Relaxed surfaces of In4Bi3 (I-43d)

Miller indices refer to the conventional cell with roughly a = 9.5 Å. A slab's termination, or an adsorbate's site, needn't be the most stable one. Unless it was free, the lattice is the bulk crystal's, which may come from another functional.

A (100) slab (18 Bi and 24 In atoms), relaxed in r2SCAN with the first 14 atoms held:
42
Lattice="9.4052 0 0 0 9.4052 0 0 0 27.8075" pbc="T T F"
Bi 2.351 5.878 11.933
Bi 7.054 8.23 11.933
In 5.463 5.463 12.693
In 3.942 8.645 12.693
Bi 4.703 2.351 13.108
In 7.814 1.591 13.524
In 1.591 3.112 13.524
Bi 1.176 0 14.284
Bi 8.23 4.703 14.284
In 1.591 6.294 15.044
In 7.814 7.814 15.044
Bi 4.703 7.054 15.46
In 3.942 0.76 15.875
In 5.463 3.942 15.875
In 1.276 0.419 7.693
In 8.129 4.283 7.693
Bi 7.708 1.237 7.76
Bi 1.697 3.465 7.76
Bi 0 7.054 8.213
In 2.938 6.164 8.916
In 6.468 7.944 8.916
Bi 5.769 4.962 9.485
Bi 3.637 9.146 9.485
Bi 0 2.351 10.153
In 6.103 1.632 10.382
In 3.302 3.071 10.382
In 8.672 5.518 11.082
In 0.733 8.589 11.082
Bi 7.129 1.219 16.526
Bi 2.277 3.484 16.526
In 0.71 0.806 17.487
In 8.695 3.897 17.487
Bi 0 7.054 17.866
In 3.092 6.325 18.132
In 6.313 7.783 18.132
Bi 3.735 0.033 19.015
Bi 5.67 4.669 19.015
In 6.427 1.653 19.528
In 2.978 3.05 19.528
Bi 0 2.351 20.286
In 8.424 5.376 20.486
In 0.981 8.731 20.486

A (100) slab (36 Bi and 48 In atoms), relaxed in r2SCAN with the first 32 atoms held:
84
Lattice="9.4052 0 0 0 18.8104 0 0 0 28.5678" pbc="T T F"
Bi 4.703 3.527 11.933
Bi 0 5.878 11.933
Bi 4.703 12.932 11.933
Bi 0 15.283 11.933
In 1.591 3.112 12.693
In 3.112 6.294 12.693
In 1.591 12.517 12.693
In 3.112 15.699 12.693
Bi 2.351 0 13.108
Bi 2.351 9.405 13.108
In 5.463 0.76 13.524
In 8.645 8.645 13.524
In 5.463 10.165 13.524
In 8.645 18.05 13.524
Bi 8.23 2.351 14.284
Bi 5.878 7.054 14.284
Bi 8.23 11.757 14.284
Bi 5.878 16.459 14.284
In 5.463 3.942 15.044
In 8.645 5.463 15.044
In 5.463 13.348 15.044
In 8.645 14.868 15.044
Bi 2.351 4.703 15.46
Bi 2.351 14.108 15.46
In 1.591 1.591 15.875
In 3.112 7.814 15.875
In 1.591 10.996 15.875
In 3.112 17.219 15.875
Bi 4.703 1.176 16.635
Bi 0 8.23 16.635
Bi 4.703 10.581 16.635
Bi 0 17.635 16.635
Bi 7.735 5.483 7.284
In 8.089 2.293 7.677
In 7.922 10.684 7.819
Bi 6.808 13.563 7.906
In 5.988 16.663 7.891
Bi 5.261 1.127 8.024
In 6.367 8.022 8.115
Bi 8.814 17.994 8.135
In 0.287 14.899 8.765
In 5.376 4.262 8.858
In 0.684 6.33 8.897
In 4.056 12.728 8.941
Bi 3.689 6.844 9.326
Bi 1.101 11.831 9.315
Bi 3.488 15.748 9.424
Bi 0.855 3.308 9.547
In 3.17 1.478 10.187
In 3.847 9.859 10.258
In 1.439 17.746 10.336
Bi 6.925 0.066 10.366
In 0.677 8.947 10.429
Bi 7.05 9.585 10.8
In 7.66 12.711 10.786
In 6.409 6.434 11.204
In 6.268 15.708 11.188
In 7.8 2.964 11.341
In 7.8 11.144 17.227
In 6.409 7.674 17.364
In 6.268 17.211 17.38
In 7.66 1.396 17.782
Bi 7.05 4.523 17.767
In 0.677 5.161 18.139
Bi 6.925 14.042 18.201
In 1.439 15.172 18.232
In 3.847 4.249 18.31
In 3.17 12.629 18.381
Bi 0.855 10.8 19.021
Bi 3.488 17.17 19.144
Bi 3.689 7.264 19.242
Bi 1.101 2.277 19.253
In 4.056 1.38 19.627
In 0.684 7.778 19.67
In 5.376 9.846 19.71
In 0.287 18.019 19.803
Bi 8.814 14.924 20.433
In 6.367 6.086 20.453
Bi 5.261 12.98 20.544
Bi 6.808 0.545 20.662
In 7.922 3.424 20.749
In 5.988 16.255 20.677
In 8.089 11.815 20.891
Bi 7.735 8.624 21.284

A (310) slab (24 Bi and 32 In atoms), relaxed in r2SCAN with the first 25 atoms held:
56
Lattice="9.4052 0 0 -4.7026 14.8709 0 0 0 26.094" pbc="T T F"
Bi -2.351 7.807 11.32
Bi 0 11.525 11.32
In 0.76 2.013 11.429
In 3.942 6.955 11.473
In 1.591 14.39 11.473
Bi 1.176 5.205 11.691
In 3.942 3.455 11.909
In -3.112 10.89 11.909
In 0.76 8.397 11.954
Bi 7.054 2.602 12.063
Bi 4.703 13.756 12.063
In -1.591 13.909 12.916
Bi 3.527 9.666 13.178
In -1.591 5.423 13.441
Bi 2.351 1.859 14.294
Bi 4.703 5.577 14.294
In 8.645 1.006 14.447
In 6.294 8.442 14.447
In 0.76 10.935 14.403
Bi 1.176 14.127 14.665
In 5.463 2.449 14.928
In 1.591 4.942 14.884
In 3.942 12.378 14.884
Bi 0 7.807 15.037
Bi -2.351 11.525 15.037
Bi -3.287 12.087 7.176
Bi 8.088 1.016 7.343
In 1.239 2.52 8.345
Bi 6.781 7.247 8.326
In 1.672 5.529 8.46
Bi 1.992 13.38 8.566
In -0.969 12.828 8.742
In -0.303 9.444 8.927
In 5.325 9.85 8.938
Bi 2.577 8.395 8.987
In 6.11 2.322 9.141
Bi 4.661 4.994 9.058
In -4.174 14.161 9.091
In -1.153 4.636 9.581
Bi 3.421 0.855 9.799
In 3.14 11.279 10.584
Bi 8.13 3.671 16.013
In 3.097 8.011 16.006
In -1.629 14.378 16.329
In -1.032 9.809 17.285
In 1.57 2.518 17.389
In 5.069 4.909 17.373
Bi 1.887 10.849 17.391
Bi 4.771 14.399 17.372
In -1.022 6.34 17.545
In 5.028 11.209 17.657
In 1.679 13.909 17.666
Bi 5.808 8.073 17.801
Bi 1.992 5.552 17.907
Bi 4.721 1.712 17.991
In 7.831 1.926 18.682

A (110) slab (12 Bi and 16 In atoms), relaxed in r2SCAN with the first 10 atoms held:
28
Lattice="8.1451 0 0 -2.715 7.6793 0 0 0 26.9297" pbc="T T F"
Bi 2.036 4.32 11.387
In 0.919 1.299 11.63
Bi -2.036 5.759 12.218
In 0.919 7.059 12.805
Bi 6.109 1.44 13.049
In -0.041 3.84 13.88
In 4.032 3.84 13.88
Bi 2.036 1.44 14.712
In 4.991 7.059 14.956
Bi 2.036 5.759 15.543
In 2.947 7.627 7.199
In -1.438 7.565 7.392
Bi 4.723 4.99 7.843
In 2.343 2.978 8.479
Bi -0.663 1.922 8.983
In -0.607 5.067 9.525
Bi 3.612 0.237 9.617
In 3.836 6.699 10.267
In 4.92 3.085 10.539
In 5.351 1.314 16.097
Bi 6.087 4.448 16.346
In 1.296 3.068 17.229
In 2.818 0.234 17.704
Bi 7.636 0.259 18.118
In 3.672 5.182 18.094
Bi -0.398 4.88 18.873
In 5.949 2.485 19.138
Bi 3.087 2.746 19.728

A (321) slab (30 Bi and 40 In atoms), relaxed in r2SCAN with the first 22 atoms held:
70
Lattice="8.1451 0 0 -2.715 20.3176 0 0 0 26.6763" pbc="T T F"
In 3.634 3.415 11.13
In 2.276 13.574 11.13
In -1.796 15.686 11.537
Bi 2.036 10.34 11.629
In 0.919 17.906 11.905
Bi 2.036 5.986 12.257
In -0.439 12.058 12.794
Bi 6.109 9.252 12.886
In 2.674 0.726 13.2
In 6.747 0.726 13.2
In -0.439 4.119 13.162
Bi 4.751 13.424 13.2
Bi -2.036 18.503 13.2
Bi 0.679 15.057 13.514
In 4.991 6.318 13.644
In 3.634 16.477 13.644
Bi 4.751 3.084 14.143
In 0.919 8.429 14.05
In 3.634 10.65 14.419
Bi 2.036 19.048 14.771
In 2.276 4.801 15.307
Bi 0.679 1.995 15.399
Bi 2.501 3.404 7.309
Bi 2.573 7.64 7.637
In 2.77 18.808 7.882
In 5.558 7.729 8.005
Bi -1.301 10.521 8.07
Bi 3.675 12.695 8.215
In 1.657 15.017 8.393
In 5.721 15.587 8.371
Bi 7.034 1.29 8.496
In 5.154 3.642 8.477
In 1.744 10.39 8.456
In 2.469 0.738 8.697
Bi -0.198 17.863 8.784
In 1.344 5.398 9.276
Bi -0.644 13.369 9.688
Bi 6.562 5.698 10.12
Bi 3.499 16.789 10.268
In -2.535 19.17 10.275
In -0.336 8.691 10.392
Bi 4.863 0.498 10.587
In 3.775 7.946 10.64
In 5.026 11.368 10.664
Bi 0.661 2.001 11.008
Bi 0.685 11.29 15.592
In -0.597 17.195 15.632
Bi -0.737 6.055 15.79
In 2.592 13.909 15.812
In -1.504 13.979 15.874
Bi 3.475 7.83 16.045
In 6.621 9.15 16.539
In 4.432 19.846 16.623
In 3.485 0.951 16.675
Bi 4.576 16.399 16.65
In 5.758 3.621 16.951
Bi 4.649 11.784 17.363
In 1.784 17.788 17.861
In 1.318 6.615 17.972
In 2.211 9.959 17.997
Bi -1.126 19.088 18.166
Bi 0.627 14.822 18.263
Bi 2.998 4.167 18.448
In 5.313 6.634 18.373
In 0.814 1.885 18.542
In -0.519 11.912 18.481
Bi 5.93 1.296 18.795
In 3.698 14.312 18.972
Bi -0.253 8.748 19.391
In -1.96 16.204 19.422

A (211) slab (18 Bi and 24 In atoms), relaxed in r2SCAN with the first 14 atoms held:
42
Lattice="8.1451 0 0 0 13.301 0 0 0 25.3582" pbc="T T F"
In 4.032 9.976 11.07
In 8.104 9.976 11.07
Bi 6.109 7.482 11.55
Bi 2.036 12.47 11.55
In 7.706 1.075 12.369
In 3.634 5.575 12.369
Bi 4.751 2.494 12.51
Bi 0.679 4.157 12.51
Bi 2.036 8.313 12.989
Bi 6.109 11.638 12.989
In 3.634 0 14.231
In 7.706 6.65 14.231
In 4.991 8.901 14.289
In 0.919 11.051 14.289
Bi 3.583 1.357 7.411
Bi 7.656 5.293 7.411
In 6.024 2.898 7.82
In 1.951 3.752 7.82
In 5.437 8.296 8.54
In 1.364 11.655 8.54
Bi 2.218 8.609 8.723
Bi 6.29 11.342 8.723
Bi 7.794 0.914 9.205
Bi 3.721 5.737 9.205
In 4.697 0.27 10.145
In 0.625 6.38 10.145
In 2.289 2.308 10.546
In 6.361 4.343 10.546
In 2.677 3.244 15.123
In 6.75 3.406 15.123
Bi 0.608 0.789 15.232
Bi 4.681 5.862 15.232
In 2.068 7.847 16.126
In 6.141 12.105 16.126
Bi 7.287 9.133 16.366
Bi 3.214 10.818 16.366
Bi 4.854 1.644 17.071
Bi 0.781 5.006 17.071
In 2.275 0.093 17.876
In 6.347 6.558 17.876
In 7.985 2.137 18.047
In 3.912 4.514 18.047

A (611) slab (42 Bi and 56 In atoms), relaxed in r2SCAN with the first 38 atoms held:
98
Lattice="13.301 0 0 0 20.4982 0 0 0 25.2189" pbc="T T F"
In 2.25 8.805 10.574
In 11.051 19.054 10.574
In 12.226 1.793 11.337
Bi 1.663 3.506 11.314
In 1.075 12.042 11.337
Bi 11.638 13.755 11.314
In 0 6.266 11.538
Bi 12.47 9.44 11.505
In 0 16.515 11.538
Bi 0.831 19.689 11.505
In 9.976 7.41 11.807
In 3.325 17.659 11.807
Bi 9.144 0.809 11.886
Bi 4.157 11.058 11.886
In 4.4 5.029 12.1
In 8.901 15.278 12.1
Bi 8.313 9.979 12.84
Bi 4.988 20.228 12.84
In 5.575 8.266 12.862
In 7.726 18.515 12.862
Bi 7.482 5.664 13.03
Bi 5.819 15.913 13.03
In 6.65 2.49 13.063
In 6.65 12.739 13.063
In 9.976 3.634 13.333
In 3.325 13.883 13.333
Bi 2.494 7.282 13.412
Bi 10.807 17.531 13.412
In 2.25 1.253 13.625
In 11.051 11.502 13.625
In 1.075 4.49 14.388
Bi 11.638 6.203 14.365
In 12.226 14.739 14.388
Bi 1.663 16.452 14.365
Bi 12.47 1.888 14.556
In 0 8.963 14.589
Bi 0.831 12.137 14.556
In 0 19.213 14.589
In 11.615 5.61 7.396
In 3.036 8.796 7.473
Bi 10.604 0.055 7.726
In 11.994 2.699 7.959
Bi 1.342 11.395 8.066
Bi 1.739 2.534 8.34
In 12.426 9.15 8.393
Bi 11.974 16.837 8.398
Bi 1.021 6.626 8.498
In 0.237 20.315 8.452
In 0.108 14.147 8.712
Bi 4.414 18.443 8.699
Bi 9.534 7.585 8.773
In 1.568 17.578 8.766
In 9.574 14.406 8.945
In 3.682 5.026 8.999
In 8.776 2.123 9.12
In 4.008 12.37 9.098
Bi 5.2 7.785 9.744
Bi 8.498 17.268 9.689
Bi 5.847 2.903 9.825
In 7.542 9.794 9.805
In 7.449 5.549 9.876
In 10.333 11.16 9.908
Bi 6.92 12.834 9.869
In 5.701 15.897 9.926
In 6.821 19.972 10.037
In 3.434 0.535 10.108
Bi 10.646 4.389 10.286
Bi 2.644 14.877 10.361
In 3.341 10.152 14.826
In 9.811 0.125 14.871
Bi 4.029 3.573 15.02
In 4.694 18.103 15.114
In 9.141 7.946 15.246
In 6.331 9.426 15.566
In 5.431 0.974 15.911
In 6.493 5.196 15.863
Bi 6.303 12.371 16.03
In 6.946 15.682 15.974
Bi 8.028 2.629 16.08
Bi 7.653 18.822 16.181
Bi 11.135 10.182 16.435
In 3.381 12.946 16.438
In 10.265 17.318 16.431
In 10.9 3.814 16.523
Bi 10.164 14.279 16.527
In 2.748 7.387 16.553
In 1.164 0.566 16.788
Bi 3.366 15.885 17.023
Bi 0.177 5.744 17.145
In 2.101 3.355 17.428
In 0.165 11.941 17.45
Bi 3.683 19.65 17.446
Bi 5.574 7.385 17.549
In 0.485 16.371 17.487
Bi 12.423 18.915 17.749
Bi 2.596 10.249 18.027
In 13.198 8.685 18.241
Bi 12.216 14.226 18.739
